Relaxed structures from a DFT study of these cases:
- the reaction Hf(NMe2)4 → HfC8H24N4(H)* (in which the surface's O-H bond parts, with what it took from the surface in brackets; Hf(NMe2)4 = tetrakis(dimethylamido)hafnium) at a full inhibitor layer of 3-hexyne (bound by hexyne + H* → C6H11*; 2.5 per nm²), less one molecule per cell, on amorphous HfO2 with 6.7 OH per nm²
- tetrakis(dimethylamido)hafnium adsorbed on a full inhibitor layer of 3-hexyne (bound by hexyne + H* → C6H11*; 2.5 per nm²), less one molecule per cell, on amorphous HfO2 with 6.7 OH per nm²
- the reaction O-H* + Hf(NMe2)4 → O-Hf(NMe2)3* + HNMe2 (Hf(NMe2)4 = tetrakis(dimethylamido)hafnium) at a full inhibitor layer of 3-hexyne (bound by hexyne + H* → C6H11*; 2.5 per nm²) on amorphous HfO2 with 6.7 OH per nm²
- the reaction O-[C6H11]* + Hf(NMe2)4 → O-Hf(NMe2)3* + [C6H11]NMe2 (Hf(NMe2)4 = tetrakis(dimethylamido)hafnium) at a full inhibitor layer of 3-hexyne (bound by hexyne + H* → C6H11*; 2.5 per nm²), less one molecule per cell, on amorphous HfO2 with 6.7 OH per nm²
- the reaction O-H* + Hf(NMe2)4 → O-Hf(NMe2)3* + HNMe2 (Hf(NMe2)4 = tetrakis(dimethylamido)hafnium) at a full inhibitor layer of 3-hexyne (bound by hexyne + H* → C6H11*; 2.5 per nm²), less one molecule per cell, on amorphous HfO2 with 6.7 OH per nm²
- the reaction Hf(NMe2)4 → HfC8H24N4(H)* (in which the surface's O-H bond parts, with what it took from the surface in brackets; Hf(NMe2)4 = tetrakis(dimethylamido)hafnium) at a full inhibitor layer of 3-hexyne (bound by hexyne + H* → C6H11*; 2.5 per nm²) on amorphous HfO2 with 6.7 OH per nm²
- tetrakis(dimethylamido)hafnium adsorbed on a full inhibitor layer of 3-hexyne (bound by hexyne + H* → C6H11*; 2.5 per nm²) on amorphous HfO2 with 6.7 OH per nm²
- the reaction O-[C6H11]* + Hf(NMe2)4 → O-Hf(NMe2)3* + [C6H11]NMe2 (Hf(NMe2)4 = tetrakis(dimethylamido)hafnium) at a full inhibitor layer of 3-hexyne (bound by hexyne + H* → C6H11*; 2.5 per nm²) on amorphous HfO2 with 6.7 OH per nm²

They can include metastable forms and reference structures, such as a clean host or a free molecule. Learned potentials proposed many of the starting structures, and made any amorphous part.

A slab (C26H68Hf29N4O63), relaxed in r2SCAN+rVV10 with the first 49 atoms held:
190
Lattice="11.0452 0 0 -0.3012 10.8186 0 0 0 35" pbc="T T F"
H 3.936 6.808 6
O 4.147 7.473 6.655
H 0.503 1.544 7.021
H 2.618 3.776 7.005
O 1.034 0.885 7.479
O 1.971 3.436 7.627
H 6.892 8.544 7.691
O 1.544 9.102 7.869
O 9.528 8.735 8.066
Hf 3.057 7.979 8.209
H 4.377 10.627 8.22
O 2.018 6.307 8.3
O 4.565 9.685 8.311
O 6.901 8.257 8.61
Hf -0.088 9.996 8.559
O 10.165 4.413 8.75
Hf 2.333 1.742 8.914
O 4.261 1.958 8.916
Hf 1.026 4.792 8.981
H 6.879 6.044 8.958
O 9.872 0.572 9.287
O 6.962 5.309 9.578
O 7.571 2.533 9.751
Hf 8.725 8.243 9.782
O 1.72 0.124 9.932
Hf 5.617 9.168 10.042
O 1.548 3.061 10.13
Hf 8.717 4.309 10.109
O 3.958 7.954 10.117
Hf 5.618 2.347 10.356
O 9.403 6.454 10.389
O 10.53 9.066 10.431
O 5.564 0.263 10.567
Hf 8.797 1.012 10.78
O 7.66 9.826 10.836
O 0.983 5.385 10.872
O 5.046 4.194 10.951
O 6.887 7.56 10.973
O 9.74 2.813 11.216
Hf 6.206 5.764 11.69
O 1.466 8.172 11.661
Hf 0.733 10.249 11.7
Hf -0.152 6.857 11.828
Hf 0.517 3.438 11.92
O 7.726 4.499 11.956
O 4.279 2.079 12.061
O 6.846 1.814 12.203
Hf 3.387 7.977 12.179
O 5.192 9.052 12.168
O 9.961 0.174 12.264
O 0.99 1.489 12.338
O 4.179 6.122 12.35
Hf 5.185 0.306 12.634
O 10.29 5.047 12.603
O 2.784 10.18 12.557
Hf 7.389 8.698 12.748
Hf 4.039 3.956 12.81
O 9.41 8.103 12.796
O 2.075 3.976 13.144
O 6.766 6.891 13.48
O 6.717 10.469 13.48
Hf 7.489 3.153 13.587
O 5.808 4.324 13.587
O 0.446 9.91 13.733
O 0.386 6.883 13.934
Hf 10.786 1.069 13.985
O -0.065 3.164 14.206
O 8.865 1.756 14.281
O 2.99 8.098 14.258
O 4.482 0.061 14.518
Hf 10.226 5.168 14.59
Hf 2.265 10.083 14.746
O 8.275 4.722 14.838
Hf 10.147 8.617 14.751
O 7.939 8.779 14.848
O 3.887 2.849 14.939
H 5.743 4.941 14.883
O 1.573 1.24 15.043
O 6.52 1.903 14.968
Hf 7.904 0.169 15.145
Hf 1.847 3.348 15.111
O 3.161 5.215 15.124
Hf 7.434 6.693 15.395
Hf 1.89 6.826 15.418
O 9.621 10.545 15.395
O 9.468 6.852 15.626
O 0.738 5.045 15.83
O 5.816 5.383 15.815
O 0.975 8.642 15.887
Hf 4.877 1.424 15.963
O 6.563 0.149 16.733
O 3.127 10.763 16.664
Hf 4.182 4.771 16.848
O 6.821 7.582 17.059
H 1.078 1.249 17.205
O 2.456 3.427 17.185
O 2.978 6.528 17.24
H 6.113 10.199 17.328
H 2.819 0.161 17.383
H 9.084 3.012 17.402
O 5.049 2.892 17.471
H 7.141 4.442 17.505
H 9.307 8.635 17.605
H 4.655 8.711 17.768
H 3.165 7.049 18.026
H 5.8 3.023 18.077
C 1.341 1.598 18.202
C 6.615 8.173 18.23
C 2.057 2.73 18.298
H 1.043 9.648 18.418
H 8.607 10.069 18.373
C 9.076 2.923 18.495
C 5.432 8.76 18.53
C 8.946 9.044 18.55
C 7.23 4.59 18.58
O 5.021 5.422 18.584
H 8.423 2.082 18.752
H 10.091 2.688 18.811
H 9.308 5.012 18.913
H 1.435 5.258 19.013
H 4.622 0.509 19.088
C 8.572 4.22 19.129
C 7.824 8.179 19.12
H 10.817 0.599 19.222
C 6.173 5.147 19.216
H 8.175 7.146 19.211
H 9.79 9.081 19.238
C 0.852 0.747 19.334
C 1.217 10.185 19.357
H 6.334 0.523 19.507
H 3.464 3.77 19.482
H 2.296 10.281 19.503
C 2.435 3.411 19.571
C 5.358 0.129 19.802
C 5.072 9.415 19.832
C 1.5 4.584 19.87
H 0.491 4.228 20.088
H 7.567 8.528 20.122
H 4.078 9.064 20.14
H 8.55 4.114 20.218
H 0.827 9.571 20.176
H 0.994 1.237 20.3
H -0.063 7.075 20.329
H 2.425 2.703 20.4
H 5.753 9.091 20.622
H 1.85 5.156 20.731
C 6.175 5.549 20.665
H 5.934 6.618 20.693
H 8.276 0.029 20.79
H 5.11 0.54 20.785
H 7.179 5.438 21.079
H 4.147 4.975 21.171
H 9.502 7.466 21.223
H 9.714 0.922 21.296
C 10.528 7.112 21.333
H 5.343 3.711 21.479
C 5.163 4.789 21.519
H 2.863 1.053 21.646
H 2.185 7.531 21.564
C 8.817 0.419 21.666
H 10.498 6.077 21.707
H 8.169 1.18 22.131
N 0.214 7.977 22.228
H 2.703 10.202 22.193
H 7.072 9.066 22.38
C 2.695 0.385 22.503
H 0.928 2.43 22.476
C 1.564 7.515 22.475
H 5.224 5.104 22.563
N 8.859 10.183 22.596
N 1.315 0.391 22.927
H 1.579 6.487 22.867
H 2.063 8.148 23.221
C 7.684 9.55 23.156
Hf 10.739 9.679 23.197
H 3.372 0.716 23.307
C 0.871 1.715 23.314
H 10.87 1.696 23.646
H 7.036 10.274 23.674
H 7.966 8.781 23.881
H 1.472 2.129 24.138
H 10.185 7.153 24.844
N 10.658 9.17 25.173
C 10.332 7.852 25.671
H 0.408 0.274 25.865
H 0.087 7.449 26.312
H 9.411 7.859 26.276
C -0.143 10.102 26.253
H 0.693 9.778 26.891
H 10.021 10.211 26.904

A slab (C26H68Hf29N4O63), relaxed in r2SCAN+rVV10 with the first 49 atoms held:
190
Lattice="11.0452 0 0 -0.3012 10.8186 0 0 0 35" pbc="T T F"
H 3.936 6.808 6
O 4.147 7.473 6.655
H 0.503 1.544 7.021
H 2.618 3.776 7.005
O 1.034 0.885 7.479
O 1.971 3.436 7.627
H 6.892 8.544 7.691
O 1.544 9.102 7.869
O 9.528 8.735 8.066
Hf 3.057 7.979 8.209
H 4.377 10.627 8.22
O 2.018 6.307 8.3
O 4.565 9.685 8.311
O 6.901 8.257 8.61
Hf -0.088 9.996 8.559
O 10.165 4.413 8.75
Hf 2.333 1.742 8.914
O 4.261 1.958 8.916
Hf 1.026 4.792 8.981
H 6.879 6.044 8.958
O 9.872 0.572 9.287
O 6.962 5.309 9.578
O 7.571 2.533 9.751
Hf 8.725 8.243 9.782
O 1.72 0.124 9.932
Hf 5.617 9.168 10.042
O 1.548 3.061 10.13
Hf 8.717 4.309 10.109
O 3.958 7.954 10.117
Hf 5.618 2.347 10.356
O 9.403 6.454 10.389
O 10.53 9.066 10.431
O 5.564 0.263 10.567
Hf 8.797 1.012 10.78
O 7.66 9.826 10.836
O 0.983 5.385 10.872
O 5.046 4.194 10.951
O 6.887 7.56 10.973
O 9.74 2.813 11.216
Hf 6.206 5.764 11.69
O 1.466 8.172 11.661
Hf 0.733 10.249 11.7
Hf -0.152 6.857 11.828
Hf 0.517 3.438 11.92
O 7.726 4.499 11.956
O 4.279 2.079 12.061
O 6.846 1.814 12.203
Hf 3.387 7.977 12.179
O 5.192 9.052 12.168
O 9.959 0.173 12.267
O 0.988 1.487 12.341
O 4.176 6.12 12.347
Hf 5.178 0.303 12.632
O 10.294 5.047 12.605
O 2.786 10.178 12.552
Hf 7.391 8.702 12.747
Hf 4.035 3.962 12.803
O 9.412 8.101 12.794
O 2.075 3.957 13.147
O 6.764 6.895 13.474
O 6.708 10.468 13.487
Hf 7.491 3.149 13.588
O 5.806 4.317 13.576
O 0.449 9.912 13.735
O 0.388 6.886 13.937
Hf 10.789 1.069 13.99
O -0.068 3.165 14.214
O 8.866 1.752 14.278
O 2.991 8.102 14.258
O 4.467 0.083 14.515
Hf 10.227 5.172 14.593
O 8.275 4.723 14.83
H 5.739 4.949 14.844
Hf 10.15 8.614 14.751
O 7.946 8.781 14.842
Hf 2.263 10.084 14.752
O 6.528 1.905 14.986
O 3.894 2.871 14.989
Hf 7.906 0.166 15.148
O 1.574 1.242 15.057
Hf 1.844 3.351 15.122
O 3.155 5.221 15.1
Hf 7.432 6.694 15.388
Hf 1.896 6.826 15.423
O 9.624 10.543 15.398
O 9.466 6.854 15.631
O 0.735 5.052 15.836
O 5.809 5.392 15.778
O 0.978 8.645 15.89
Hf 4.885 1.415 15.979
O 6.563 0.129 16.736
O 3.143 10.742 16.672
Hf 4.194 4.749 16.817
O 6.78 7.597 17.027
H 9.088 3.039 17.059
O 2.446 3.465 17.196
O 3.004 6.512 17.235
H 1.16 1.25 17.292
H 7.172 4.456 17.318
H 6.116 10.181 17.332
H 2.859 0.091 17.421
O 5.045 2.874 17.485
H 9.085 9.147 17.604
H 4.662 8.727 17.867
H 3.195 7.029 18.023
C 9.096 2.854 18.14
H 5.823 3.032 18.054
C 6.627 8.133 18.231
C 1.39 1.647 18.279
H 8.42 2.014 18.33
C 2.05 2.815 18.337
H 10.109 2.563 18.42
C 7.294 4.543 18.395
O 5.09 5.384 18.538
H 1.021 9.704 18.486
C 5.469 8.728 18.599
H 9.385 4.896 18.72
C 8.842 9.21 18.667
H 8.406 10.197 18.849
C 8.636 4.106 18.89
H 1.228 5.321 18.945
H 8.35 7.122 18.918
C 6.26 5.054 19.104
C 7.875 8.095 19.071
H 9.779 9.145 19.22
H 4.897 0.545 19.274
H 10.896 0.689 19.404
C 0.941 0.811 19.436
C 1.276 10.237 19.408
H 3.361 4.018 19.483
H 2.366 10.312 19.469
H 6.622 0.381 19.596
C 2.363 3.58 19.582
C 1.343 4.695 19.833
C 5.629 0.076 19.938
C 5.195 9.367 19.929
H 8.632 3.917 19.968
H 0.364 4.276 20.076
H 7.63 8.176 20.132
H 4.179 9.104 20.248
H 0.944 9.632 20.257
H 1.161 1.292 20.393
H 2.398 2.907 20.439
C 6.306 5.26 20.595
H 8.899 1.455 20.726
H 1.66 5.33 20.664
H 0.204 7.431 20.744
H 5.859 8.951 20.693
H 5.686 6.131 20.826
H 5.478 0.483 20.94
H 7.328 5.495 20.906
H 6.416 3.16 21.138
H 4.773 3.798 21.1
H 9.744 8.182 21.287
C 5.804 4.036 21.368
H 3.31 1.184 21.545
H 7.729 10.033 21.472
C 10.651 7.683 21.634
C 9.284 1.596 21.747
H 10.185 2.211 21.677
H 2.847 10.305 22.008
H 10.356 6.73 22.101
H 8.524 2.164 22.306
H 2.225 7.619 22.264
N 9.578 0.334 22.384
C 3.099 0.509 22.389
H 5.841 4.205 22.446
C 8.112 10.296 22.468
N 0.334 8.527 22.554
H 1.833 2.884 22.74
N 1.81 0.774 22.979
H 8.351 9.356 22.986
H 7.288 10.771 23.024
H 3.916 0.642 23.116
C 1.511 7.859 23.069
Hf -0.11 10.394 23.258
C 1.725 2.116 23.522
H 1.262 6.915 23.579
H 2.041 8.491 23.79
H 0.757 2.279 24.009
H 2.505 2.303 24.275
N 10.617 10.369 25.28
H 8.561 10.788 25.27
H 1.605 10.004 25.673
C 9.362 10.552 25.974
C 0.651 10.087 26.203
H 9.064 9.652 26.535
H 9.719 0.559 26.7
H 0.493 9.147 26.754
H 1.065 0.068 26.95

A slab (C26H68Hf29N4O63), relaxed in r2SCAN+rVV10 with the first 49 atoms held:
190
Lattice="11.0452 0 0 -0.3012 10.8186 0 0 0 35" pbc="T T F"
H 3.936 6.808 6
O 4.147 7.473 6.655
H 0.503 1.544 7.021
H 2.618 3.776 7.005
O 1.034 0.885 7.479
O 1.971 3.436 7.627
H 6.892 8.544 7.691
O 1.544 9.102 7.869
O 9.528 8.735 8.066
Hf 3.057 7.979 8.209
H 4.377 10.627 8.22
O 2.018 6.307 8.3
O 4.565 9.685 8.311
O 6.901 8.257 8.61
Hf -0.088 9.996 8.559
O 10.165 4.413 8.75
Hf 2.333 1.742 8.914
O 4.261 1.958 8.916
Hf 1.026 4.792 8.981
H 6.879 6.044 8.958
O 9.872 0.572 9.287
O 6.962 5.309 9.578
O 7.571 2.533 9.751
Hf 8.725 8.243 9.782
O 1.72 0.124 9.932
Hf 5.617 9.168 10.042
O 1.548 3.061 10.13
Hf 8.717 4.309 10.109
O 3.958 7.954 10.117
Hf 5.618 2.347 10.356
O 9.403 6.454 10.389
O 10.53 9.066 10.431
O 5.564 0.263 10.567
Hf 8.797 1.012 10.78
O 7.66 9.826 10.836
O 0.983 5.385 10.872
O 5.046 4.194 10.951
O 6.887 7.56 10.973
O 9.74 2.813 11.216
Hf 6.206 5.764 11.69
O 1.466 8.172 11.661
Hf 0.733 10.249 11.7
Hf -0.152 6.857 11.828
Hf 0.517 3.438 11.92
O 7.726 4.499 11.956
O 4.279 2.079 12.061
O 6.846 1.814 12.203
Hf 3.387 7.977 12.179
O 5.192 9.052 12.168
O 9.958 0.174 12.266
O 0.988 1.488 12.336
O 4.179 6.122 12.352
Hf 5.185 0.307 12.635
O 10.29 5.047 12.604
O 2.783 10.181 12.557
Hf 7.39 8.697 12.748
Hf 4.041 3.956 12.813
O 9.41 8.104 12.798
O 2.076 3.976 13.143
O 6.765 6.89 13.48
O 6.721 10.468 13.476
Hf 7.489 3.154 13.587
O 5.808 4.325 13.593
O 0.444 9.909 13.732
O 0.385 6.883 13.934
Hf 10.785 1.068 13.984
O -0.064 3.164 14.206
O 8.865 1.758 14.285
O 2.99 8.097 14.256
O 4.485 0.048 14.521
Hf 10.227 5.168 14.591
Hf 2.263 10.084 14.745
O 8.276 4.724 14.84
Hf 10.147 8.617 14.755
O 3.885 2.844 14.933
H 5.749 4.934 14.899
O 7.934 8.776 14.854
O 1.573 1.239 15.036
O 6.515 1.895 14.954
Hf 7.903 0.168 15.142
Hf 1.848 3.348 15.109
O 3.161 5.209 15.127
Hf 7.433 6.696 15.394
Hf 1.893 6.825 15.415
O 9.62 10.543 15.397
O 9.468 6.852 15.627
O 0.739 5.045 15.832
O 5.823 5.38 15.829
O 0.975 8.641 15.885
Hf 4.877 1.422 15.958
O 6.566 0.151 16.731
O 3.112 10.776 16.663
Hf 4.182 4.767 16.853
O 6.823 7.553 17.079
H 1.01 1.284 17.163
O 2.462 3.417 17.189
O 2.999 6.545 17.226
H 6.113 10.197 17.322
H 2.794 0.186 17.369
O 5.08 2.899 17.447
H 9.046 3.092 17.581
H 7.187 4.725 17.689
H 9.33 8.455 17.702
H 4.643 8.719 17.697
H 5.834 3.044 18.05
H 3.186 7.065 18.012
C 1.276 1.609 18.166
C 6.578 8.16 18.235
C 2.036 2.712 18.288
H 8.639 9.964 18.327
H 1.025 9.651 18.393
C 5.392 8.766 18.486
O 4.929 5.368 18.648
C 8.934 8.944 18.594
C 8.981 2.913 18.66
H 8.324 2.05 18.813
C 7.149 4.605 18.77
H 4.558 0.525 18.995
H 9.98 2.656 19.01
H 10.741 0.573 19.122
H 1.646 5.281 19.059
C 7.754 8.161 19.167
C 0.765 0.745 19.279
H 9.188 4.951 19.282
H 8.048 7.119 19.328
H 9.742 9.009 19.323
C 1.16 10.199 19.332
C 8.437 4.151 19.376
C 5.985 4.946 19.366
H 6.257 0.549 19.464
H 3.514 3.589 19.507
H 2.231 10.323 19.508
C 2.455 3.331 19.58
C 5.274 0.151 19.731
C 4.992 9.438 19.769
C 1.64 4.585 19.9
H 0.599 4.325 20.108
H 7.478 8.577 20.138
H 3.99 9.088 20.052
H 0.761 9.582 20.144
H 0.856 1.238 20.251
H -0.194 6.963 20.327
H 2.361 2.608 20.389
H 8.339 3.949 20.445
H 5.647 9.119 20.583
H 4.995 0.563 20.705
C 5.722 4.893 20.845
H 2.046 5.1 20.773
H 7.843 10.8 20.762
H 4.571 6.725 20.872
H 4.871 4.223 21.018
H 9.685 0.74 21.173
H 9.369 7.301 21.24
C 10.414 7.004 21.337
H 6.578 4.46 21.364
C 5.393 6.268 21.424
H 6.255 6.934 21.354
H 2.053 7.569 21.509
C 8.747 0.371 21.596
H 2.72 1.017 21.665
H 10.443 5.979 21.74
H 8.202 1.235 22.01
N 0.072 7.926 22.197
H 2.553 10.178 22.24
H 0.778 2.398 22.39
C 1.447 7.531 22.428
C 2.525 0.361 22.525
H 5.106 6.192 22.475
H 6.783 9.264 22.498
N 8.692 10.177 22.603
H 1.514 6.508 22.829
N 1.129 0.366 22.896
C 0.673 1.7 23.237
H 1.926 8.192 23.164
Hf 10.574 9.624 23.158
C 7.464 9.73 23.226
H 3.17 0.71 23.347
H 10.658 1.693 23.515
H 6.915 10.566 23.688
H 7.674 8.995 24.006
H 1.236 2.127 24.081
H 10.378 7.029 24.888
N 10.474 9.109 25.126
H 10.878 0.304 25.731
C 10.383 7.777 25.683
C 10.508 10.12 26.163
H 9.464 7.647 26.276
H 0.183 7.557 26.353
H 0.326 9.992 26.833
H 9.602 10.091 26.788

A slab (C18H44Hf28O63), relaxed in r2SCAN+rVV10 with the first 49 atoms held:
153
Lattice="11.0452 0 0 -0.3012 10.8186 0 0 0 30" pbc="T T F"
H 3.936 6.808 6
O 4.147 7.473 6.655
H 0.503 1.544 7.021
H 2.618 3.776 7.005
O 1.034 0.885 7.479
O 1.971 3.436 7.627
H 6.892 8.544 7.691
O 1.544 9.102 7.87
O 9.528 8.735 8.066
Hf 3.057 7.979 8.209
H 4.377 10.627 8.22
O 2.018 6.307 8.3
O 4.565 9.685 8.312
O 6.901 8.257 8.61
Hf -0.088 9.996 8.559
O 10.165 4.413 8.75
Hf 2.333 1.742 8.914
O 4.261 1.958 8.916
Hf 1.026 4.792 8.981
H 6.879 6.044 8.958
O 9.872 0.572 9.287
O 6.962 5.309 9.578
O 7.571 2.533 9.751
Hf 8.725 8.243 9.782
O 1.72 0.124 9.932
Hf 5.617 9.168 10.042
O 1.548 3.061 10.13
Hf 8.717 4.309 10.109
O 3.958 7.954 10.117
Hf 5.618 2.347 10.356
O 9.403 6.454 10.389
O 10.53 9.066 10.431
O 5.564 0.263 10.567
Hf 8.797 1.012 10.78
O 7.66 9.826 10.836
O 0.983 5.385 10.872
O 5.046 4.194 10.951
O 6.887 7.56 10.973
O 9.74 2.813 11.216
Hf 6.206 5.764 11.69
O 1.466 8.172 11.661
Hf 0.733 10.249 11.7
Hf -0.152 6.857 11.828
Hf 0.517 3.438 11.92
O 7.726 4.499 11.956
O 4.279 2.079 12.061
O 6.846 1.814 12.203
Hf 3.387 7.977 12.179
O 5.192 9.052 12.168
O 9.963 0.174 12.264
O 0.992 1.489 12.344
O 4.177 6.122 12.35
Hf 5.178 0.303 12.634
O 10.292 5.047 12.605
O 2.786 10.18 12.555
Hf 7.391 8.7 12.747
Hf 4.035 3.959 12.805
O 9.414 8.103 12.796
O 2.073 3.963 13.146
O 6.769 6.894 13.474
O 6.709 10.467 13.487
Hf 7.49 3.152 13.585
O 5.806 4.323 13.575
O 0.449 9.913 13.735
O 0.392 6.883 13.935
Hf 10.789 1.07 13.989
O -0.067 3.165 14.214
O 8.865 1.754 14.274
O 2.993 8.102 14.259
O 4.471 0.072 14.52
Hf 10.228 5.169 14.593
O 8.275 4.724 14.833
H 5.733 4.973 14.833
Hf 10.151 8.618 14.751
O 7.945 8.78 14.844
Hf 2.262 10.083 14.755
O 6.525 1.907 14.979
O 3.892 2.864 14.966
Hf 7.906 0.17 15.146
O 1.571 1.242 15.061
Hf 1.845 3.35 15.12
O 3.156 5.218 15.102
Hf 7.439 6.7 15.393
Hf 1.897 6.826 15.42
O 9.623 10.545 15.396
O 9.476 6.853 15.626
O 0.738 5.049 15.838
O 5.801 5.417 15.767
O 0.98 8.644 15.89
Hf 4.882 1.419 15.971
O 6.565 0.14 16.734
O 3.132 10.755 16.68
Hf 4.2 4.759 16.816
H 8.996 3.003 16.933
O 6.844 7.59 17.058
O 2.461 3.452 17.188
O 3.012 6.516 17.233
H 1.148 1.249 17.33
H 7.153 4.439 17.259
H 6.125 10.194 17.337
H 2.839 0.125 17.417
O 5.05 2.883 17.473
H 9.294 8.667 17.574
H 4.702 8.711 17.812
C 9.103 2.849 18.013
H 5.838 3.04 18.03
H 3.216 7.041 18.012
H 10.143 2.591 18.213
C 6.658 8.152 18.247
C 1.367 1.678 18.307
H 8.467 1.999 18.286
C 2.043 2.839 18.339
C 7.313 4.537 18.329
H 9.414 4.901 18.545
O 5.12 5.392 18.525
H 8.665 10.051 18.479
C 5.483 8.738 18.572
C 8.991 9.011 18.564
H 1.122 9.773 18.731
C 8.678 4.112 18.767
H 1.214 5.349 18.867
H 4.767 0.484 19.114
C 6.304 5.062 19.064
C 7.879 8.123 19.122
H 8.233 7.088 19.162
H 9.874 8.98 19.203
H 10.825 0.744 19.37
C 0.857 0.915 19.49
H 3.344 4.072 19.463
H 6.447 0.465 19.646
C 2.346 3.635 19.568
C 1.247 10.375 19.638
H 8.729 3.939 19.846
C 1.319 4.752 19.775
H 2.316 10.507 19.816
C 5.447 0.087 19.873
C 5.132 9.373 19.886
H 0.34 4.332 20.013
H 7.633 8.428 20.139
H 4.13 9.037 20.18
H 0.972 1.49 20.411
H 2.382 2.985 20.444
C 6.391 5.3 20.547
H 0.835 9.804 20.474
H 1.618 5.413 20.591
H 5.803 9.02 20.673
H 5.138 0.496 20.839
H 7.433 5.447 20.84
H 5.858 6.231 20.759
H 4.738 4.003 21.101
H 6.316 3.22 21.16
C 5.786 4.154 21.359
H 5.844 4.357 22.43

A slab (C18H44Hf28O63), relaxed in r2SCAN+rVV10 with the first 49 atoms held:
153
Lattice="11.0452 0 0 -0.3012 10.8186 0 0 0 30" pbc="T T F"
H 3.936 6.808 6
O 4.147 7.473 6.655
H 0.503 1.544 7.021
H 2.618 3.776 7.005
O 1.034 0.885 7.479
O 1.971 3.436 7.627
H 6.892 8.544 7.691
O 1.544 9.102 7.87
O 9.528 8.735 8.066
Hf 3.057 7.979 8.209
H 4.377 10.627 8.22
O 2.018 6.307 8.3
O 4.565 9.685 8.312
O 6.901 8.257 8.61
Hf -0.088 9.996 8.559
O 10.165 4.413 8.75
Hf 2.333 1.742 8.914
O 4.261 1.958 8.916
Hf 1.026 4.792 8.981
H 6.879 6.044 8.958
O 9.872 0.572 9.287
O 6.962 5.309 9.578
O 7.571 2.533 9.751
Hf 8.725 8.243 9.782
O 1.72 0.124 9.932
Hf 5.617 9.168 10.042
O 1.548 3.061 10.13
Hf 8.717 4.309 10.109
O 3.958 7.954 10.117
Hf 5.618 2.347 10.356
O 9.403 6.454 10.389
O 10.53 9.066 10.431
O 5.564 0.263 10.567
Hf 8.797 1.012 10.78
O 7.66 9.826 10.836
O 0.983 5.385 10.872
O 5.046 4.194 10.951
O 6.887 7.56 10.973
O 9.74 2.813 11.216
Hf 6.206 5.764 11.69
O 1.466 8.172 11.661
Hf 0.733 10.249 11.7
Hf -0.152 6.857 11.828
Hf 0.517 3.438 11.92
O 7.726 4.499 11.956
O 4.279 2.079 12.061
O 6.846 1.814 12.203
Hf 3.387 7.977 12.179
O 5.192 9.052 12.168
O 9.964 0.172 12.263
O 0.991 1.488 12.342
O 4.176 6.121 12.346
Hf 5.177 0.303 12.634
O 10.292 5.046 12.604
O 2.787 10.18 12.556
Hf 7.39 8.7 12.747
Hf 4.035 3.96 12.806
O 9.414 8.104 12.796
O 2.074 3.963 13.145
O 6.768 6.894 13.475
O 6.71 10.467 13.485
Hf 7.489 3.151 13.586
O 5.806 4.323 13.578
O 0.45 9.912 13.735
O 0.392 6.882 13.934
Hf 10.79 1.07 13.989
O -0.066 3.164 14.214
O 8.865 1.753 14.272
O 2.993 8.101 14.258
O 4.473 0.069 14.521
Hf 10.229 5.168 14.591
O 8.275 4.723 14.833
H 5.734 4.969 14.844
Hf 10.15 8.617 14.751
O 7.943 8.78 14.846
Hf 2.263 10.082 14.754
O 6.524 1.906 14.978
O 3.893 2.861 14.968
Hf 7.906 0.17 15.145
O 1.571 1.241 15.058
Hf 1.845 3.349 15.12
O 3.156 5.215 15.105
Hf 7.439 6.697 15.393
Hf 1.896 6.824 15.418
O 9.623 10.545 15.395
O 9.475 6.851 15.622
O 0.738 5.049 15.836
O 5.803 5.411 15.778
O 0.981 8.643 15.888
Hf 4.882 1.417 15.973
O 6.566 0.14 16.735
O 3.13 10.757 16.679
Hf 4.196 4.756 16.823
H 8.986 3.04 16.967
O 6.861 7.581 17.068
O 2.454 3.441 17.19
O 3.005 6.517 17.231
H 1.127 1.242 17.309
H 7.126 4.433 17.311
H 6.129 10.194 17.338
H 2.834 0.138 17.411
O 5.046 2.88 17.477
H 9.335 8.521 17.558
H 4.711 8.691 17.81
C 9.102 2.885 18.046
H 3.195 7.037 18.017
H 5.821 3.03 18.051
H 10.147 2.64 18.239
C 6.673 8.158 18.249
C 1.356 1.657 18.29
H 8.481 2.025 18.321
C 2.04 2.812 18.334
C 7.288 4.544 18.379
H 8.763 9.992 18.363
O 5.095 5.396 18.538
C 9.042 8.945 18.518
H 9.383 4.942 18.576
C 5.493 8.737 18.568
H 1.107 9.749 18.661
C 8.664 4.14 18.805
H 1.281 5.324 18.843
H 4.727 0.464 19.097
C 6.275 5.083 19.098
C 7.893 8.143 19.127
H 8.207 7.101 19.24
H 9.918 8.92 19.166
H 10.816 0.715 19.348
C 0.849 0.876 19.464
H 3.383 3.976 19.471
H 6.405 0.484 19.634
C 2.365 3.588 19.569
C 1.232 10.329 19.582
C 1.384 4.749 19.765
H 2.301 10.451 19.766
C 5.412 0.086 19.86
H 8.73 3.968 19.883
C 5.13 9.372 19.879
H 0.395 4.374 20.036
H 7.657 8.527 20.12
H 4.135 9.016 20.174
H 0.976 1.433 20.395
H 2.364 2.937 20.444
H 0.814 9.741 20.403
H 1.724 5.423 20.554
C 6.356 5.401 20.563
H 6.116 6.465 20.674
H 5.807 9.037 20.669
H 5.091 0.491 20.823
H 7.381 5.266 20.913
H 4.359 4.803 21.166
H 5.557 3.51 21.278
C 5.394 4.581 21.422
H 5.534 4.807 22.481
